Relaxed point defects in ZnBeSe2 (Pmn21)

Each is one defect in a periodic cell, named by the atoms that it adds and removes. Nearby atoms may have rearranged, and its site needn't be the most stable one. Unless it was free, the lattice is the bulk crystal's, which may come from another functional.

Be in place of one Se atom (Be49Se95Zn48, charge +1, atomic moments summing to 0.6 μB), relaxed in r2SCAN:
192
Lattice="-7.6062 0 6.2814 7.6062 0 6.2814 0 39.9109 0" pbc="T T T"
Zn -0.001 0.339 0.368
Se -1.906 10.62 2.234
Se 1.904 10.62 2.234
Se 0 14.138 2.207
Se 0 20.358 2.215
Se -1.902 23.863 2.19
Se 1.901 23.863 2.191
Se -1.904 30.068 2.228
Se 1.903 30.068 2.228
Se -0.001 33.516 2.217
Se -1.979 4.4 2.401
Se 1.976 4.399 2.402
Se -0.001 7.516 2.445
Se -1.902 17.258 2.422
Se 1.901 17.258 2.422
Se 0 26.977 2.415
Se -1.864 37.154 2.467
Se 1.863 37.155 2.467
Zn -1.247 39.582 2.663
Zn 1.245 39.583 2.666
Be -0.002 9.687 3.085
Zn -1.902 12.934 3.108
Zn 1.902 12.934 3.107
Be -0.001 16.198 3.091
Be -1.901 19.407 3.066
Be 1.901 19.407 3.066
Zn -0.001 22.647 3.099
Be -1.902 25.905 3.08
Be 1.901 25.905 3.079
Be -0.001 29.109 3.073
Zn -1.906 32.325 3.136
Zn 1.905 32.325 3.135
Zn -3.784 35.813 3.137
Zn 0 35.754 3.093
Zn 3.782 35.813 3.137
Zn -3.809 3.005 3.171
Zn 3.808 3.004 3.171
Be -1.924 6.514 3.156
Be 1.922 6.513 3.156
Zn -0.002 3.601 3.349
Be -0.002 0.396 4.627
Se -3.803 16.049 5.343
Se 0 16.048 5.344
Se 3.802 16.049 5.343
Se -5.706 25.779 5.334
Se -1.902 25.779 5.334
Se 1.902 25.779 5.334
Se 5.706 25.779 5.334
Se -1.883 6.339 5.386
Se 1.881 6.339 5.385
Se -5.713 6.377 5.36
Se 5.711 6.377 5.361
Se -3.8 9.839 5.378
Se 3.798 9.838 5.378
Se -0.001 9.85 5.377
Se -5.706 19.555 5.359
Se -1.902 19.556 5.359
Se 1.901 19.556 5.359
Se 5.705 19.555 5.359
Se -3.803 29.291 5.365
Se 0 29.292 5.366
Se 3.802 29.291 5.365
Se -0.002 2.593 5.492
Se -0.001 35.548 5.515
Se -3.804 35.575 5.539
Se 3.802 35.575 5.539
Se -1.832 39.235 5.516
Se 1.828 39.235 5.517
Se -3.827 2.856 5.572
Se 3.825 2.856 5.573
Se -5.703 12.938 5.565
Se -1.903 12.939 5.565
Se 1.902 12.939 5.564
Se 5.702 12.938 5.565
Se -3.803 22.658 5.554
Se -0.001 22.658 5.554
Se 3.802 22.658 5.554
Se -5.7 32.409 5.578
Se -1.902 32.404 5.585
Se 1.901 32.404 5.585
Se 5.699 32.409 5.579
Se -5.65 39.147 5.631
Se 5.648 39.147 5.632
Be -5.702 10.811 6.226
Be -1.902 10.812 6.224
Be 1.901 10.812 6.225
Be 5.7 10.811 6.225
Be -3.803 14.014 6.235
Be 0 14.012 6.235
Be 3.802 14.014 6.235
Zn -5.704 17.272 6.246
Zn -1.902 17.274 6.246
Zn 1.901 17.274 6.246
Zn 5.704 17.273 6.246
Be -3.804 20.514 6.204
Be 0 20.514 6.204
Be 3.803 20.514 6.204
Be -5.705 23.725 6.218
Be -1.902 23.725 6.218
Be 1.901 23.724 6.218
Be 5.704 23.724 6.218
Zn -3.804 26.984 6.242
Zn 0 26.985 6.241
Zn 3.803 26.984 6.242
Be -5.702 30.239 6.217
Be -1.903 30.235 6.219
Be 1.902 30.235 6.22
Be 5.701 30.239 6.217
Zn -1.89 4.072 6.279
Zn 1.886 4.072 6.279
Zn -5.748 4.152 6.277
Zn 5.747 4.152 6.277
Zn -3.799 7.574 6.272
Zn -0.001 7.6 6.283
Zn 3.796 7.574 6.272
Be -3.799 33.445 6.283
Be -0.001 33.435 6.29
Be 3.797 33.445 6.283
Zn -1.885 36.812 6.276
Zn 1.882 36.811 6.276
Zn -3.774 0.567 6.365
Zn 3.772 0.567 6.365
Zn -5.694 36.799 6.376
Zn 5.692 36.798 6.376
Zn -0.003 39.855 6.938
Se -1.896 10.623 8.515
Se 1.895 10.624 8.516
Se -3.804 14.139 8.489
Se -0.001 14.139 8.488
Se 3.803 14.139 8.489
Se -3.804 20.359 8.497
Se -0.001 20.358 8.497
Se 3.803 20.358 8.497
Se -1.901 23.864 8.472
Se 1.901 23.864 8.472
Se -1.904 30.075 8.51
Se 1.904 30.075 8.511
Se -0.001 33.548 8.515
Se -3.815 33.566 8.511
Se 3.814 33.565 8.51
Se -1.886 4.294 8.692
Se 1.883 4.294 8.693
Se -3.789 7.52 8.724
Se -0.002 7.496 8.724
Se 3.787 7.519 8.724
Se -1.901 17.259 8.703
Se 1.901 17.26 8.703
Se -3.802 26.976 8.698
Se -0.001 26.981 8.697
Se 3.802 26.976 8.698
Se -1.91 37.097 8.671
Se 1.908 37.097 8.671
Se -4.06 0.689 8.752
Se 4.058 0.689 8.752
Se -0.001 0.709 9.067
Be -1.903 19.408 9.348
Be 1.901 19.409 9.347
Be -1.9 6.453 9.412
Be 1.898 6.453 9.412
Be -3.795 9.689 9.367
Be -0.001 9.675 9.369
Be 3.793 9.688 9.366
Zn -1.902 12.936 9.39
Zn 1.9 12.936 9.389
Be -3.803 16.199 9.372
Be 0 16.198 9.373
Be 3.802 16.198 9.372
Zn -3.803 22.649 9.38
Zn 0 22.647 9.38
Zn 3.802 22.648 9.38
Be -1.901 25.906 9.361
Be 1.9 25.906 9.361
Be -3.803 29.108 9.354
Be -0.001 29.115 9.356
Be 3.803 29.108 9.354
Zn -1.914 32.339 9.413
Zn 1.912 32.338 9.413
Zn -0.001 35.787 9.436
Zn -2.094 39.352 9.542
Zn 2.093 39.352 9.541
Zn -0.002 3.106 9.617
Se 0 16.048 11.625
Se 0 29.299 11.647
Se 0 9.857 11.658
Se 0 22.659 11.836
Se -0.001 35.577 11.835
Se 0 2.725 12.026
Be 0 14.011 12.516
Be 0 20.515 12.486
Zn 0 26.99 12.522
Zn -0.001 7.604 12.555
Be -0.001 33.443 12.552

Be in place of one Se atom (Be49Se95Zn48, charge -1, atomic moments summing to 0.6 μB), loosely relaxed in r2SCAN:
192
Lattice="-7.6062 0 6.2814 7.6062 0 6.2814 0 39.9109 0" pbc="T T T"
Be -0.002 33.465 0.031
Zn 0.089 0.696 0.383
Se -1.895 10.624 2.236
Se 1.914 10.622 2.234
Se 0.004 14.138 2.218
Se -0.002 20.352 2.228
Se -1.904 23.859 2.209
Se 1.899 23.859 2.208
Se 1.902 30.039 2.25
Se -1.91 30.055 2.254
Se 0.007 33.455 2.257
Be -0.865 0.831 2.405
Se 1.889 4.334 2.416
Se -1.865 4.44 2.417
Se 0.022 7.53 2.439
Se -1.902 17.255 2.425
Se 1.901 17.254 2.423
Se -0.005 26.964 2.432
Se -1.943 36.856 2.455
Se 1.851 37.116 2.485
Zn -0.017 2.82 2.897
Be 1.903 6.428 3.145
Be -1.888 6.498 3.148
Be 0.014 9.658 3.086
Zn -1.9 12.899 3.11
Zn 1.906 12.898 3.111
Be 0 16.182 3.097
Be -1.904 19.394 3.075
Be 1.899 19.392 3.076
Zn -0.002 22.642 3.107
Be -1.907 25.908 3.099
Be 1.898 25.909 3.1
Be -0.008 29.112 3.09
Zn 1.056 39.538 3.057
Zn 3.783 3 3.153
Zn -3.696 3.057 3.159
Zn -1.915 32.341 3.182
Zn 1.916 32.318 3.171
Zn -3.884 35.716 3.213
Zn 0.04 35.704 3.158
Zn 3.747 35.826 3.215
Zn -1.36 38.92 3.501
Se -5.679 6.41 5.359
Se -1.881 6.391 5.377
Se 1.917 6.379 5.373
Se 5.72 6.404 5.355
Se -3.793 9.862 5.378
Se 0.008 9.862 5.375
Se 3.808 9.861 5.377
Se -3.803 16.051 5.353
Se 0 16.053 5.353
Se 3.803 16.051 5.354
Se -5.708 19.564 5.369
Se -1.904 19.563 5.367
Se 1.898 19.564 5.369
Se 5.702 19.562 5.367
Se -5.707 25.777 5.357
Se -1.904 25.772 5.356
Se 1.898 25.777 5.357
Se 5.702 25.772 5.356
Se -3.808 29.298 5.385
Se -0.006 29.299 5.384
Se 3.797 29.297 5.386
Se 0.032 2.823 5.453
Se 1.91 39.234 5.507
Se -3.783 2.849 5.563
Se 3.851 2.856 5.573
Se -5.702 12.945 5.573
Se -1.897 12.944 5.572
Se 1.904 12.945 5.572
Se 5.707 12.943 5.568
Se -3.809 22.656 5.564
Se -0.004 22.657 5.564
Se 3.797 22.656 5.564
Se -5.711 32.397 5.611
Se -1.909 32.412 5.626
Se 1.894 32.405 5.615
Se 5.696 32.409 5.614
Se -3.832 35.567 5.613
Se 0.007 35.573 5.585
Se 3.79 35.584 5.613
Se -5.723 39.241 5.604
Se 5.823 39.22 5.591
Se -1.911 39.142 5.795
Be -5.696 10.793 6.222
Be -1.894 10.792 6.223
Be 1.906 10.793 6.222
Be 5.71 10.792 6.222
Be -3.8 13.998 6.243
Be 0.002 14 6.244
Be 3.806 13.997 6.243
Zn -5.705 17.27 6.245
Zn -1.902 17.27 6.247
Zn 1.901 17.27 6.246
Zn 5.704 17.269 6.247
Be -3.806 20.515 6.216
Be -0.004 20.516 6.216
Be 3.8 20.515 6.216
Be -5.709 23.729 6.234
Be -1.907 23.725 6.234
Be 1.896 23.729 6.234
Be 5.699 23.726 6.235
Be -5.711 30.257 6.245
Be -1.907 30.266 6.246
Be 1.895 30.262 6.245
Be 5.697 30.265 6.245
Zn 3.864 0.514 6.311
Zn -1.833 4.091 6.256
Zn 1.899 4.085 6.256
Zn -5.671 4.159 6.299
Zn 5.732 4.155 6.318
Zn -7.589 7.569 6.272
Zn -3.776 7.567 6.283
Zn 0.022 7.567 6.274
Zn 3.816 7.564 6.272
Zn -3.803 27.014 6.251
Zn -0.004 27.015 6.251
Zn 3.802 27.013 6.251
Be -3.821 33.47 6.333
Be 0.001 33.483 6.325
Be 3.792 33.476 6.318
Zn 1.89 36.949 6.316
Zn 5.708 36.918 6.318
Zn -3.828 0.561 6.427
Zn 0.048 0.565 6.382
Zn -1.907 36.803 6.425
Zn -5.71 36.917 6.386
Se -1.892 10.603 8.517
Se 1.905 10.623 8.517
Se -3.799 14.138 8.499
Se -0.002 14.138 8.5
Se 3.803 14.139 8.499
Se -3.807 20.352 8.51
Se -0.002 20.351 8.51
Se 3.8 20.352 8.51
Se -1.904 23.857 8.49
Se 1.897 23.859 8.49
Se 1.889 30.043 8.532
Se -1.907 30.066 8.534
Se 3.776 33.478 8.547
Se -3.816 33.543 8.56
Se -0.004 33.551 8.552
Se 4.318 0.719 8.726
Se -1.896 4.308 8.67
Se 1.959 4.322 8.671
Se -3.796 7.501 8.724
Se 0.013 7.492 8.719
Se 3.81 7.533 8.72
Se -1.902 17.256 8.706
Se 1.901 17.254 8.705
Se -3.805 26.965 8.712
Se -0.01 26.966 8.712
Se 3.795 26.964 8.713
Se 1.924 37.111 8.728
Se -4.069 0.668 8.798
Se 0.107 0.718 8.768
Se -1.918 37.057 8.807
Zn 0.04 3.066 9.437
Be -1.894 6.419 9.409
Be 1.929 6.433 9.412
Be -3.795 9.641 9.372
Be 0.012 9.636 9.37
Be 3.805 9.66 9.371
Zn -1.9 12.884 9.387
Zn 1.901 12.899 9.393
Be -3.802 16.182 9.38
Be -0.001 16.181 9.379
Be 3.802 16.182 9.379
Be -1.904 19.395 9.356
Be 1.9 19.393 9.357
Zn -3.806 22.642 9.388
Zn -0.003 22.641 9.389
Zn 3.8 22.643 9.388
Be -1.907 25.906 9.381
Be 1.894 25.908 9.381
Be -3.803 29.113 9.372
Be -0.011 29.113 9.372
Be 3.797 29.112 9.372
Zn 1.869 32.325 9.447
Zn -1.907 32.36 9.449
Zn 0.021 35.828 9.492
Zn 2.147 39.439 9.503
Zn -1.977 39.45 9.477
Se -0.001 16.052 11.634
Se 0.008 9.863 11.656
Se -0.009 29.295 11.667
Se 0.035 2.914 11.82
Se -0.004 22.657 11.846
Se 0.014 35.572 11.884
Be 0.001 13.998 12.525
Be -0.004 20.516 12.498
Zn -0.003 27.012 12.534
